Relaxed structures from a DFT study of Zn on Al's site next to a vacancy of O in Al2O3 (R-3c)

They can include metastable forms, forms that only their symmetry keeps from distorting, and reference structures, such as a clean host or a free molecule. Many lattices were held, and may come from another functional. Learned potentials proposed many of the starting structures, and made any amorphous part.

A supercell with the defect (75 Al, 113 O and 1 Zn atoms, charge +1), relaxed in r2SCAN:
189
Lattice="4.7596 10.9917 -4.3321 7.1393 -9.6178 -4.3321 -11.8989 -1.374 -4.3321" pbc="T T T"
Al -0.006 -0.002 -11.074
Al -0.001 -2.745 -10.59
Al -2.38 1.371 -10.591
Al 2.37 1.376 -10.581
O -0.912 -4.142 -9.78
O -3.107 -2.86 -9.758
O -0.728 -1.248 -9.757
O -3.304 0 -9.754
O -0.724 1.282 -9.756
O -0.925 4.135 -9.76
O -3.107 -5.386 -9.749
O 1.653 -2.87 -9.75
O 4.028 -1.271 -9.743
O 1.458 0.002 -9.742
O 6.215 -0.008 -9.745
O 4.02 1.257 -9.73
O -3.107 2.854 -9.738
O 1.653 2.861 -9.742
O -3.12 5.385 -9.747
Al -4.757 -5.487 -8.901
Al 0.008 -5.486 -8.911
Al -2.379 -1.38 -8.879
Al 2.377 -1.381 -8.901
Al 7.137 -1.383 -8.898
Al 4.753 2.748 -8.899
Al -4.762 2.758 -8.913
Al 0.01 2.769 -8.927
Al -2.398 6.879 -8.908
Al -2.382 4.16 -8.452
Al -4.759 -8.235 -8.41
Al -2.372 -4.132 -8.44
Al 2.383 -4.124 -8.426
Al -4.768 -0.008 -8.435
Al 0.012 0.003 -8.434
Al 4.756 0 -8.404
Al 9.519 -0.001 -8.424
Al 2.386 4.123 -8.418
Al -4.768 8.242 -8.419
O -1.584 -2.68 -7.676
O -3.847 -9.618 -7.582
O -6.415 -8.353 -7.589
O -1.678 -8.35 -7.573
O -4.033 -6.754 -7.577
O 0.731 -6.767 -7.584
O -6.22 -5.49 -7.586
O -1.452 -5.507 -7.589
O 3.316 -5.517 -7.603
O -4.027 -4.232 -7.584
O 0.744 -4.248 -7.585
O 5.49 -4.226 -7.582
O -6.415 -2.63 -7.576
O 3.116 -2.643 -7.587
O 7.872 -2.635 -7.586
O -3.881 -1.368 -7.605
O 0.931 -1.372 -7.587
O 5.683 -1.373 -7.581
O 10.442 -1.373 -7.594
O -6.421 -0.107 -7.585
O 3.11 -0.115 -7.573
O 7.868 -0.109 -7.591
O -1.657 -0.039 -7.622
O 0.721 1.493 -7.567
O 5.494 1.49 -7.582
O 10.246 1.489 -7.592
O -6.203 2.732 -7.574
O 3.302 2.748 -7.575
O 8.061 2.749 -7.59
O -1.423 2.818 -7.608
O -4.015 3.985 -7.572
O 0.74 4.017 -7.576
O 5.49 4.01 -7.581
O -6.404 5.602 -7.589
O -1.652 5.616 -7.581
O 3.11 5.607 -7.58
O -3.841 6.865 -7.581
O 0.915 6.858 -7.558
O -6.415 8.131 -7.585
O -1.657 8.144 -7.577
O -4.044 9.728 -7.572
O -4.005 1.438 -7.526
Al -2.296 1.475 -6.888
Al -7.137 -6.865 -6.752
Al 0.008 -2.753 -6.754
Al -2.39 -6.858 -6.731
Al 2.374 -6.864 -6.742
Al -4.751 -2.743 -6.745
Al 4.762 -2.741 -6.737
Al 9.524 -2.744 -6.745
Al -7.15 1.364 -6.746
Al 2.386 1.37 -6.737
Al 7.147 1.372 -6.74
Al -4.763 5.484 -6.744
Al -0.003 5.494 -6.734
Al 4.758 5.497 -6.739
Al -2.416 9.6 -6.707
Al -4.764 -5.481 -6.26
Al -0.003 -5.494 -6.258
Al -7.156 -1.374 -6.273
Al 2.379 -1.379 -6.253
Al 7.144 -1.372 -6.253
Al -4.763 2.72 -6.252
Al 4.764 2.749 -6.253
Al -9.515 2.756 -6.257
Al 0.027 2.76 -6.266
Al -2.38 6.865 -6.26
Al 2.374 6.865 -6.256
Al 7.133 6.873 -6.262
Al 2.376 -9.627 -6.189
Al 4.771 -5.478 -6.241
Zn -2.332 -1.453 -6.218
O 4.031 -9.725 -5.428
O 1.657 -8.132 -5.422
O 6.406 -8.136 -5.432
O -0.919 -6.872 -5.415
O 3.843 -6.882 -5.443
O -3.113 -5.613 -5.412
O 1.656 -5.615 -5.421
O 6.417 -5.605 -5.404
O -5.526 -4.012 -5.419
O -0.733 -4.01 -5.423
O 4.035 -4.013 -5.416
O -3.386 -2.827 -5.374
O 1.485 -2.768 -5.42
O -8.07 -2.739 -5.41
O 6.218 -2.744 -5.416
O -10.25 -1.481 -5.409
O -5.5 -1.458 -5.409
O -0.608 -1.496 -5.388
O 4.03 -1.486 -5.414
O -7.873 0.114 -5.404
O 1.657 0.119 -5.412
O 6.401 0.115 -5.428
O -5.674 1.343 -5.401
O -1.011 1.319 -5.431
O -10.437 1.374 -5.413
O 3.838 1.379 -5.415
O -3.1 2.52 -5.41
O -7.86 2.634 -5.416
O 1.642 2.634 -5.405
O 6.418 2.642 -5.405
O -5.475 4.212 -5.417
O -0.736 4.213 -5.414
O 4.034 4.231 -5.41
O -3.299 5.479 -5.425
O 1.454 5.49 -5.407
O 6.218 5.497 -5.413
O -0.735 6.749 -5.41
O 4.027 6.759 -5.419
O 1.639 8.364 -5.432
O 6.407 8.357 -5.415
O 3.828 9.625 -5.43
Al 4.765 -8.241 -4.569
Al -2.38 -4.134 -4.569
Al 2.386 -4.126 -4.576
Al -9.53 -0.007 -4.564
Al 0.013 -0.011 -4.575
Al 4.758 0 -4.58
Al -2.374 4.146 -4.569
Al 2.383 4.124 -4.568
Al 4.756 8.242 -4.578
Al -5.003 -0.031 -4.424
Al 2.378 -6.868 -4.09
Al -4.77 -2.791 -4.094
Al 0.012 -2.749 -4.095
Al 4.76 -2.741 -4.088
Al -7.207 1.411 -4.08
Al 2.378 1.372 -4.092
Al 0.007 5.499 -4.083
Al 4.761 5.494 -4.09
Al -2.317 1.488 -3.983
O 3.112 -5.388 -3.254
O 0.924 -4.125 -3.25
O -1.659 -2.856 -3.261
O -4.049 -1.238 -3.3
O -1.52 -0.003 -3.315
O -4.022 1.226 -3.315
O 0.703 1.264 -3.261
O 3.112 5.379 -3.251
O 3.109 -2.86 -3.245
O 0.724 -1.253 -3.226
O -6.291 0.026 -3.187
O 3.293 0.002 -3.246
O -1.615 2.91 -3.227
O 3.102 2.856 -3.245
O 0.926 4.125 -3.243
Al -2.389 -1.382 -2.418
Al 2.379 -1.377 -2.402
Al 0.031 2.761 -2.379
Al 0.014 -0.005 -1.915
